Relaxed surfaces of BaBi2O6 (P-31m)

Miller indices refer to the conventional cell with roughly a = 5.6 Å, c = 5.7 Å. A slab's termination, or an adsorbate's site, needn't be the most stable one. Unless it was free, the lattice is the bulk crystal's, which may come from another functional.

A (0001) slab (6 Ba, 12 Bi and 36 O atoms), relaxed in r2SCAN+rVV10:
54
Lattice="5.5924 0 0 0 9.6863 0 0 0 32.9574" pbc="T T F"
Ba 0.096 0 8.357
O 2.253 0 9.526
O 1.632 2.78 9.46
O 1.632 6.906 9.46
O 4.524 1.785 9.6
O 4.903 4.843 9.564
O 4.524 7.901 9.6
Bi 0.012 3.255 10.704
Bi 0.012 6.431 10.704
Bi 2.782 1.641 10.781
Bi 2.782 8.045 10.781
O 1.04 1.857 11.948
O 3.874 3.023 11.916
O 0.751 4.843 11.89
O 3.874 6.663 11.916
O 1.04 7.829 11.948
O 3.418 0 11.953
Ba 5.589 0 13.62
Ba 2.798 4.843 13.615
O 2.128 0 15.294
O 4.526 1.844 15.293
O 1.733 2.999 15.294
O 4.929 4.843 15.29
O 1.733 6.687 15.294
O 4.526 7.842 15.293
Bi 2.795 1.614 16.48
Bi 0.001 3.229 16.477
Bi 0.001 6.457 16.477
Bi 2.795 8.072 16.48
O 3.459 0 17.667
O 1.063 1.844 17.663
O 3.862 2.999 17.664
O 0.668 4.843 17.663
O 3.862 6.687 17.664
O 1.063 7.842 17.663
Ba 5.59 0 19.343
Ba 2.8 4.843 19.337
O 4.515 1.82 21.042
O 1.756 2.986 21.009
O 4.971 4.843 21.004
O 1.756 6.7 21.009
O 4.515 7.866 21.042
O 2.045 0 21.068
Bi 0.014 3.202 22.176
Bi 0.014 6.484 22.176
Bi 2.785 1.588 22.254
Bi 2.785 8.098 22.254
O 3.486 0 23.393
O 3.865 3.058 23.357
O 0.543 4.843 23.431
O 3.865 6.628 23.357
O 1.164 2.063 23.497
O 1.164 7.624 23.497
Ba 2.7 4.843 24.6

A (10-11) slab (3 Ba, 6 Bi and 18 O atoms), relaxed in r2SCAN+rVV10:
27
Lattice="5.5924 0 0 2.7962 7.4943 0 0 0 25.606" pbc="T T F"
O 4.463 0.106 7.936
O 3.366 3.081 7.989
Bi 2.862 1.295 8.633
O 4.585 6.954 8.715
Ba 5.459 4.353 9.116
O 1.011 1.937 9.455
Bi 5.6 0.084 9.678
O 2.162 5.599 10.147
O 3.907 1.152 10.413
O 4.541 4.442 11.602
O 3.506 7.413 11.666
Bi 2.793 5.496 12.163
O 1.732 3.702 12.501
Ba 2.796 1.235 12.803
O 6.657 6.261 13.105
Bi 5.596 4.468 13.443
O 4.882 2.551 13.94
O 3.848 5.522 14.004
O 1.685 1.317 15.193
O 6.226 4.364 15.459
Bi 5.585 2.385 15.928
O 4.582 0.532 16.151
Ba 2.929 5.61 16.49
O 3.803 3.009 16.891
Bi 2.73 1.174 16.973
O 5.023 6.883 17.617
O 1.129 2.364 17.67

A (10-13) slab (6 Ba, 12 Bi and 36 O atoms), relaxed in r2SCAN+rVV10 with the first 20 atoms held:
54
Lattice="5.5924 0 0 2.7962 15.6145 0 0 0 26.4355" pbc="T T F"
O 3.86 6.367 11.448
O 4.528 15.531 11.44
O 1.064 5.291 11.871
Bi 2.796 1.64 12.035
O 7.721 13.816 12.115
Ba 2.796 8.696 12.331
O 3.464 3.576 12.547
Bi 5.592 0.138 12.626
O 4.528 12.101 12.79
O 1.064 1.861 13.222
O 7.324 11.025 13.214
O 3.86 0.785 13.645
Bi 2.796 12.748 13.809
O 4.925 9.309 13.889
Ba 5.592 4.19 14.105
O 3.464 14.684 14.32
Bi 5.592 11.246 14.4
O 1.732 7.594 14.564
O 4.528 6.518 14.988
O 6.657 12.969 14.996
O 4.083 14.067 8.349
O 3.565 15.279 8.305
Bi 2.883 11.294 8.452
O 4.762 7.09 8.622
Bi 5.61 9.064 8.871
Ba 5.681 2.068 9.014
O 1.656 5.29 9.214
O 6.721 11.109 9.435
O 3.22 13.109 9.452
O 3.907 9.988 9.749
O 4.556 4.278 9.789
Bi 5.584 6.123 10.207
O 2.171 2.645 10.322
O 6.312 8.128 10.613
Ba 5.663 13.196 10.609
Bi 2.791 4.668 10.835
O 4.518 0.946 11.002
O 3.871 11.94 15.434
Bi 5.597 8.218 15.6
O 2.077 4.758 15.822
Ba 5.522 15.304 15.827
O 6.218 10.24 16.113
Bi 2.804 6.762 16.228
O 3.832 8.607 16.647
O 4.481 2.897 16.686
O 1.667 1.777 17
O 7.965 15.391 16.984
O 6.733 7.596 17.222
Ba 2.708 10.817 17.421
Bi 2.779 3.822 17.565
O 3.626 5.795 17.813
Bi 5.506 1.591 17.983
O 7.62 13.221 18.131
O 7.102 14.433 18.086

A (0001) slab (8 Ba, 16 Bi and 48 O atoms), relaxed in r2SCAN+rVV10 with the first 22 atoms held:
72
Lattice="5.5924 0 0 0 9.6863 0 0 0 38.6765" pbc="T T F"
Bi 2.796 1.614 16.479
Bi 0 3.229 16.479
Bi 0 6.458 16.479
Bi 2.796 8.072 16.479
O 3.464 0 17.664
O 1.064 1.843 17.664
O 3.86 3 17.664
O 0.668 4.843 17.664
O 3.86 6.687 17.664
O 1.064 7.843 17.664
Ba 0 0 19.338
Ba 2.796 4.843 19.338
O 2.129 0 21.013
O 4.528 1.843 21.013
O 1.732 3 21.013
O 4.925 4.843 21.013
O 1.732 6.687 21.013
O 4.528 7.843 21.013
Bi 2.796 1.614 22.198
Bi 0 3.229 22.198
Bi 0 6.458 22.198
Bi 2.796 8.072 22.198
Ba 0.096 0 8.357
O 2.253 0 9.526
O 1.632 2.78 9.46
O 1.632 6.906 9.46
O 4.524 1.785 9.6
O 4.903 4.843 9.564
O 4.524 7.901 9.6
Bi 0.012 3.255 10.704
Bi 0.012 6.431 10.704
Bi 2.782 1.641 10.781
Bi 2.782 8.045 10.781
O 1.04 1.857 11.948
O 3.874 3.023 11.916
O 0.751 4.843 11.89
O 3.874 6.663 11.916
O 1.04 7.829 11.948
O 3.418 0 11.953
Ba 5.589 0 13.62
Ba 2.798 4.843 13.615
O 2.128 0 15.294
O 4.526 1.844 15.293
O 1.733 2.999 15.294
O 4.929 4.843 15.29
O 1.733 6.687 15.294
O 4.526 7.842 15.293
O 3.459 0 23.386
O 1.063 1.844 23.383
O 3.862 2.999 23.383
O 0.668 4.843 23.382
O 3.862 6.687 23.383
O 1.063 7.842 23.383
Ba 5.59 0 25.062
Ba 2.8 4.843 25.057
O 1.756 2.986 26.729
O 4.971 4.843 26.724
O 1.756 6.7 26.729
O 2.045 0 26.787
O 4.515 1.82 26.761
O 4.515 7.866 26.761
Bi 0.014 3.202 27.895
Bi 0.014 6.484 27.895
Bi 2.785 1.588 27.973
Bi 2.785 8.098 27.973
O 3.486 0 29.112
O 3.865 3.058 29.076
O 3.865 6.628 29.076
O 1.164 2.063 29.216
O 0.543 4.843 29.15
O 1.164 7.624 29.216
Ba 2.7 4.843 30.319
